Relaxed crystal structures

YBi3Ta12O36 (Cm), relaxed in r2SCANh:
{"group": "Cm", "cell": {"a": 10.708, "b": 15.011, "c": 9.615, "beta": 121.27}, "sites": [["Y", "2a", 0, 0, 0], ["Bi", "2a", 0.4987, 0, 0.0034], ["Bi", "4b", 0.1017, 0.2435, 0.1273], ["Ta", "4b", 0.1861, 0.1283, 0.865], ["Ta", "4b", 0.1891, 0.3728, 0.8673], ["Ta", "4b", 0.3013, 0.1251, 0.5655], ["Ta", "4b", 0.3013, 0.375, 0.5674], ["Ta", "4b", 0.4134, 0.3798, 0.2644], ["Ta", "4b", 0.4148, 0.1222, 0.2645], ["O", "2a", 0.238, 0, 0.8774], ["O", "2a", 0.2485, 0, 0.5496], ["O", "2a", 0.4542, 0, 0.2242], ["O", "2a", 0.7453, 0, 0.8761], ["O", "2a", 0.7489, 0, 0.5503], ["O", "2a", 0.9603, 0, 0.2241], ["O", "4b", 0.1174, 0.1544, 0.3537], ["O", "4b", 0.1173, 0.3476, 0.3575], ["O", "4b", 0.1474, 0.2502, 0.9073], ["O", "4b", 0.1949, 0.1046, 0.0982], ["O", "4b", 0.2013, 0.1501, 0.6868], ["O", "4b", 0.2027, 0.3487, 0.6883], ["O", "4b", 0.2029, 0.3962, 0.0965], ["O", "4b", 0.3558, 0.2502, 0.5845], ["O", "4b", 0.3616, 0.2502, 0.2507], ["O", "4b", 0.3978, 0.1001, 0.4421], ["O", "4b", 0.3989, 0.1427, 0.0335], ["O", "4b", 0.3995, 0.4007, 0.4437], ["O", "4b", 0.4054, 0.3585, 0.0325], ["O", "4b", 0.484, 0.4054, 0.7821], ["O", "4b", 0.4856, 0.0961, 0.7768]]}

Bi3InTa12O36 (Cm), relaxed in r2SCANh:
{"group": "Cm", "cell": {"a": 10.668, "b": 14.963, "c": 9.62, "beta": 121.15}, "sites": [["Bi", "2a", 0, 0, 0], ["Bi", "4b", 0.0994, 0.2602, 0.123], ["In", "2a", 0.5037, 0, 0.0028], ["Ta", "4b", 0.1851, 0.3725, 0.8613], ["Ta", "4b", 0.1903, 0.1271, 0.8643], ["Ta", "4b", 0.3012, 0.3748, 0.5618], ["Ta", "4b", 0.3025, 0.1245, 0.5665], ["Ta", "4b", 0.4125, 0.1199, 0.2607], ["Ta", "4b", 0.4163, 0.3777, 0.2619], ["O", "2a", 0.2471, 0, 0.5456], ["O", "2a", 0.2572, 0, 0.8766], ["O", "2a", 0.4647, 0, 0.2187], ["O", "2a", 0.739, 0, 0.8715], ["O", "2a", 0.7481, 0, 0.5478], ["O", "2a", 0.9542, 0, 0.2208], ["O", "4b", 0.1173, 0.1522, 0.3564], ["O", "4b", 0.1178, 0.3448, 0.3513], ["O", "4b", 0.148, 0.2497, 0.9042], ["O", "4b", 0.1888, 0.3978, 0.0932], ["O", "4b", 0.2013, 0.3495, 0.6841], ["O", "4b", 0.2017, 0.152, 0.6843], ["O", "4b", 0.2038, 0.1017, 0.0926], ["O", "4b", 0.3578, 0.2496, 0.583], ["O", "4b", 0.3611, 0.2498, 0.2468], ["O", "4b", 0.3965, 0.3576, 0.0317], ["O", "4b", 0.3969, 0.4003, 0.4381], ["O", "4b", 0.3993, 0.0985, 0.4401], ["O", "4b", 0.4068, 0.1429, 0.0309], ["O", "4b", 0.483, 0.0934, 0.7803], ["O", "4b", 0.4876, 0.4052, 0.7736]]}

Bi3Ta12O32(AsO4) (Cm), relaxed in r2SCANh:
{"group": "Cm", "cell": {"a": 10.893, "b": 15.197, "c": 9.665, "beta": 121.46}, "sites": [["Bi", "2a", 0, 0, 0], ["Bi", "4b", 0.1087, 0.2715, 0.121], ["Ta", "4b", 0.1891, 0.1311, 0.8538], ["Ta", "4b", 0.1959, 0.3744, 0.8541], ["Ta", "4b", 0.307, 0.3753, 0.5485], ["Ta", "4b", 0.3091, 0.1247, 0.5575], ["Ta", "4b", 0.4139, 0.125, 0.2525], ["Ta", "4b", 0.4278, 0.3771, 0.2517], ["As", "2a", 0.458, 0, 0.0125], ["O", "2a", 0.2622, 0, 0.5376], ["O", "2a", 0.2643, 0, 0.88], ["O", "2a", 0.4589, 0, 0.2028], ["O", "2a", 0.7526, 0, 0.8696], ["O", "2a", 0.7584, 0, 0.5309], ["O", "2a", 0.9641, 0, 0.2144], ["O", "4b", 0.1215, 0.3496, 0.3338], ["O", "4b", 0.126, 0.1521, 0.347], ["O", "4b", 0.1656, 0.2499, 0.8907], ["O", "4b", 0.2128, 0.3858, 0.0848], ["O", "4b", 0.2151, 0.1049, 0.0802], ["O", "4b", 0.2173, 0.1459, 0.682], ["O", "4b", 0.2185, 0.3542, 0.6789], ["O", "4b", 0.3516, 0.2511, 0.561], ["O", "4b", 0.3775, 0.2488, 0.2407], ["O", "4b", 0.4033, 0.0989, 0.4281], ["O", "4b", 0.4026, 0.3967, 0.4238], ["O", "4b", 0.4128, 0.3612, 0.0234], ["O", "4b", 0.4166, 0.135, 0.0216], ["O", "4b", 0.4954, 0.4036, 0.7547], ["O", "4b", 0.4969, 0.1036, 0.7531]]}

Bi3AlTa12O36 (Cm), relaxed in HSEsol:
{"group": "Cm", "cell": {"a": 10.83, "b": 15.086, "c": 9.648, "beta": 121.31}, "sites": [["Bi", "2a", 0, 0, 0], ["Bi", "4b", 0.1101, 0.2782, 0.1163], ["Al", "2a", 0.4336, 0, 0.0229], ["Ta", "4b", 0.1877, 0.129, 0.8537], ["Ta", "4b", 0.198, 0.3742, 0.8534], ["Ta", "4b", 0.3068, 0.3748, 0.5463], ["Ta", "4b", 0.3109, 0.1251, 0.5623], ["Ta", "4b", 0.4155, 0.1241, 0.2565], ["Ta", "4b", 0.4313, 0.3766, 0.2513], ["O", "2a", 0.2489, 0, 0.8688], ["O", "2a", 0.2655, 0, 0.5429], ["O", "2a", 0.4636, 0, 0.2217], ["O", "2a", 0.7561, 0, 0.8679], ["O", "2a", 0.7611, 0, 0.531], ["O", "2a", 0.9675, 0, 0.214], ["O", "4b", 0.1217, 0.3479, 0.3343], ["O", "4b", 0.1286, 0.1513, 0.3516], ["O", "4b", 0.1726, 0.2501, 0.8971], ["O", "4b", 0.2124, 0.3909, 0.084], ["O", "4b", 0.2173, 0.3542, 0.6765], ["O", "4b", 0.2185, 0.1053, 0.0809], ["O", "4b", 0.219, 0.1486, 0.6851], ["O", "4b", 0.355, 0.251, 0.5641], ["O", "4b", 0.3757, 0.2496, 0.2339], ["O", "4b", 0.4013, 0.3956, 0.4209], ["O", "4b", 0.4045, 0.1011, 0.4318], ["O", "4b", 0.4137, 0.3621, 0.024], ["O", "4b", 0.4255, 0.1218, 0.0206], ["O", "4b", 0.4938, 0.4018, 0.7545], ["O", "4b", 0.4992, 0.1032, 0.7571]]}

Bi3Ta12SbO36 (Cm), relaxed in r2SCANh:
{"group": "Cm", "cell": {"a": 10.93, "b": 15.177, "c": 9.669, "beta": 121.44}, "sites": [["Bi", "2a", 0, 0, 0], ["Bi", "4b", 0.1069, 0.2328, 0.1301], ["Ta", "4b", 0.1914, 0.3748, 0.864], ["Ta", "4b", 0.1922, 0.1315, 0.8578], ["Ta", "4b", 0.3077, 0.1249, 0.5569], ["Ta", "4b", 0.3077, 0.3749, 0.5639], ["Ta", "4b", 0.4179, 0.3798, 0.2587], ["Ta", "4b", 0.4251, 0.1267, 0.2625], ["Sb", "2a", 0.4717, 0, 0.0139], ["O", "2a", 0.2521, 0, 0.8822], ["O", "2a", 0.2597, 0, 0.5416], ["O", "2a", 0.4547, 0, 0.2149], ["O", "2a", 0.7563, 0, 0.8758], ["O", "2a", 0.7648, 0, 0.5476], ["O", "2a", 0.9694, 0, 0.2241], ["O", "4b", 0.1247, 0.1532, 0.3423], ["O", "4b", 0.1245, 0.3516, 0.356], ["O", "4b", 0.1642, 0.2507, 0.8978], ["O", "4b", 0.2064, 0.1126, 0.093], ["O", "4b", 0.2145, 0.1462, 0.6831], ["O", "4b", 0.222, 0.3932, 0.0887], ["O", "4b", 0.2227, 0.3529, 0.6935], ["O", "4b", 0.3531, 0.2499, 0.5695], ["O", "4b", 0.381, 0.2503, 0.2484], ["O", "4b", 0.4015, 0.1009, 0.432], ["O", "4b", 0.4037, 0.3979, 0.4359], ["O", "4b", 0.4075, 0.1358, 0.0295], ["O", "4b", 0.4204, 0.3578, 0.0295], ["O", "4b", 0.495, 0.1013, 0.7567], ["O", "4b", 0.4975, 0.402, 0.7682]]}

LuBi3Ta12O36 (Cm), relaxed in r2SCANh:
{"group": "Cm", "cell": {"a": 10.68, "b": 14.987, "c": 9.606, "beta": 121.19}, "sites": [["Lu", "2a", 0, 0, 0], ["Bi", "2a", 0.4994, 0, 0.0033], ["Bi", "4b", 0.1016, 0.2425, 0.1274], ["Ta", "4b", 0.1859, 0.1279, 0.8655], ["Ta", "4b", 0.1905, 0.3729, 0.8677], ["Ta", "4b", 0.3021, 0.1253, 0.5663], ["Ta", "4b", 0.302, 0.3751, 0.5679], ["Ta", "4b", 0.4144, 0.3802, 0.2647], ["Ta", "4b", 0.4154, 0.1221, 0.2647], ["O", "2a", 0.2391, 0, 0.8769], ["O", "2a", 0.2493, 0, 0.5507], ["O", "2a", 0.4554, 0, 0.2246], ["O", "2a", 0.7489, 0, 0.5503], ["O", "2a", 0.7494, 0, 0.8762], ["O", "2a", 0.9636, 0, 0.2227], ["O", "4b", 0.1183, 0.3477, 0.3583], ["O", "4b", 0.1187, 0.1549, 0.3546], ["O", "4b", 0.1484, 0.2503, 0.9082], ["O", "4b", 0.1941, 0.1034, 0.0985], ["O", "4b", 0.2015, 0.1503, 0.6874], ["O", "4b", 0.2026, 0.348, 0.6878], ["O", "4b", 0.2046, 0.3971, 0.0967], ["O", "4b", 0.3582, 0.2504, 0.5861], ["O", "4b", 0.3626, 0.2504, 0.2504], ["O", "4b", 0.3986, 0.1, 0.4426], ["O", "4b", 0.399, 0.1427, 0.0339], ["O", "4b", 0.4008, 0.4013, 0.4442], ["O", "4b", 0.4075, 0.359, 0.0325], ["O", "4b", 0.484, 0.4065, 0.7842], ["O", "4b", 0.487, 0.0957, 0.7775]]}

Bi3GaTa12O36 (Cm), relaxed in r2SCANh:
{"group": "Cm", "cell": {"a": 10.704, "b": 14.966, "c": 9.623, "beta": 120.53}, "sites": [["Bi", "2a", 0, 0, 0], ["Bi", "4b", 0.0916, 0.2527, 0.1269], ["Ga", "2a", 0.5945, 0, 0.1425], ["Ta", "4b", 0.1774, 0.3736, 0.8692], ["Ta", "4b", 0.1898, 0.1269, 0.8756], ["Ta", "4b", 0.2996, 0.3747, 0.5754], ["Ta", "4b", 0.301, 0.1227, 0.5765], ["Ta", "4b", 0.4071, 0.1248, 0.2665], ["Ta", "4b", 0.4176, 0.3775, 0.2746], ["O", "2a", 0.219, 0, 0.8809], ["O", "2a", 0.2354, 0, 0.5472], ["O", "2a", 0.4678, 0, 0.2174], ["O", "2a", 0.7324, 0, 0.8848], ["O", "2a", 0.7417, 0, 0.5548], ["O", "2a", 0.9457, 0, 0.2307], ["O", "4b", 0.1092, 0.3481, 0.3616], ["O", "4b", 0.1105, 0.1538, 0.3634], ["O", "4b", 0.1364, 0.2517, 0.9163], ["O", "4b", 0.1799, 0.4018, 0.1117], ["O", "4b", 0.1938, 0.1025, 0.1034], ["O", "4b", 0.1971, 0.3489, 0.6966], ["O", "4b", 0.1983, 0.151, 0.694], ["O", "4b", 0.3435, 0.2497, 0.5799], ["O", "4b", 0.3518, 0.2503, 0.2589], ["O", "4b", 0.387, 0.3561, 0.0451], ["O", "4b", 0.3885, 0.0968, 0.4406], ["O", "4b", 0.3894, 0.4015, 0.4461], ["O", "4b", 0.3914, 0.1514, 0.0397], ["O", "4b", 0.4771, 0.0976, 0.7725], ["O", "4b", 0.4778, 0.4001, 0.7847]]}

Bi3GaTa12O36 (Cm), no spin, relaxed in r2SCANh:
{"group": "Cm", "cell": {"a": 10.92, "b": 15.161, "c": 9.697, "beta": 121.31}, "sites": [["Bi", "2a", -0.0026, 0, 0.0012], ["Bi", "4b", 0.1097, 0.2781, 0.1166], ["Ga", "2a", 0.4446, 0, 0.0192], ["Ta", "4b", 0.1864, 0.1284, 0.8523], ["Ta", "4b", 0.1974, 0.3738, 0.8527], ["Ta", "4b", 0.3059, 0.3746, 0.5455], ["Ta", "4b", 0.3108, 0.1251, 0.563], ["Ta", "4b", 0.4159, 0.1235, 0.2569], ["Ta", "4b", 0.4315, 0.3761, 0.2525], ["O", "2a", 0.2481, 0, 0.8653], ["O", "2a", 0.2672, 0, 0.5448], ["O", "2a", 0.467, 0, 0.2247], ["O", "2a", 0.7553, 0, 0.8678], ["O", "2a", 0.7629, 0, 0.5332], ["O", "2a", 0.9658, 0, 0.2143], ["O", "4b", 0.1225, 0.3484, 0.3352], ["O", "4b", 0.1285, 0.1498, 0.3529], ["O", "4b", 0.1728, 0.2499, 0.8955], ["O", "4b", 0.2122, 0.3904, 0.0846], ["O", "4b", 0.2172, 0.3543, 0.6765], ["O", "4b", 0.2213, 0.1051, 0.0805], ["O", "4b", 0.219, 0.1486, 0.6847], ["O", "4b", 0.3548, 0.2509, 0.5641], ["O", "4b", 0.3797, 0.2492, 0.2349], ["O", "4b", 0.4012, 0.3953, 0.4213], ["O", "4b", 0.4034, 0.1013, 0.4309], ["O", "4b", 0.4127, 0.3624, 0.0237], ["O", "4b", 0.4271, 0.1254, 0.019], ["O", "4b", 0.4938, 0.401, 0.7537], ["O", "4b", 0.4996, 0.1032, 0.7571]]}

Bi3ScTa12O36 (Cm), relaxed in r2SCANh:
{"group": "Cm", "cell": {"a": 10.634, "b": 14.958, "c": 9.598, "beta": 121.02}, "sites": [["Bi", "2a", 0, 0, 0], ["Bi", "4b", 0.1022, 0.2595, 0.1237], ["Sc", "2a", 0.4946, 0, 0.003], ["Ta", "4b", 0.185, 0.3732, 0.8626], ["Ta", "4b", 0.1926, 0.1271, 0.8643], ["Ta", "4b", 0.3033, 0.1246, 0.5653], ["Ta", "4b", 0.303, 0.3746, 0.5634], ["Ta", "4b", 0.4156, 0.1196, 0.2611], ["Ta", "4b", 0.4166, 0.378, 0.2607], ["O", "2a", 0.2479, 0, 0.5447], ["O", "2a", 0.2595, 0, 0.8739], ["O", "2a", 0.4687, 0, 0.2164], ["O", "2a", 0.7416, 0, 0.8717], ["O", "2a", 0.7495, 0, 0.5473], ["O", "2a", 0.9572, 0, 0.2215], ["O", "4b", 0.1194, 0.1524, 0.3551], ["O", "4b", 0.1203, 0.3445, 0.3513], ["O", "4b", 0.1511, 0.2494, 0.9052], ["O", "4b", 0.1924, 0.3979, 0.0942], ["O", "4b", 0.2022, 0.1526, 0.683], ["O", "4b", 0.2026, 0.3498, 0.6851], ["O", "4b", 0.2075, 0.1014, 0.0923], ["O", "4b", 0.3603, 0.2495, 0.5833], ["O", "4b", 0.3635, 0.249, 0.2458], ["O", "4b", 0.3994, 0.3577, 0.0309], ["O", "4b", 0.3991, 0.3999, 0.4385], ["O", "4b", 0.4026, 0.0977, 0.4406], ["O", "4b", 0.4115, 0.1387, 0.0286], ["O", "4b", 0.4834, 0.0928, 0.7813], ["O", "4b", 0.4896, 0.4053, 0.7737]]}
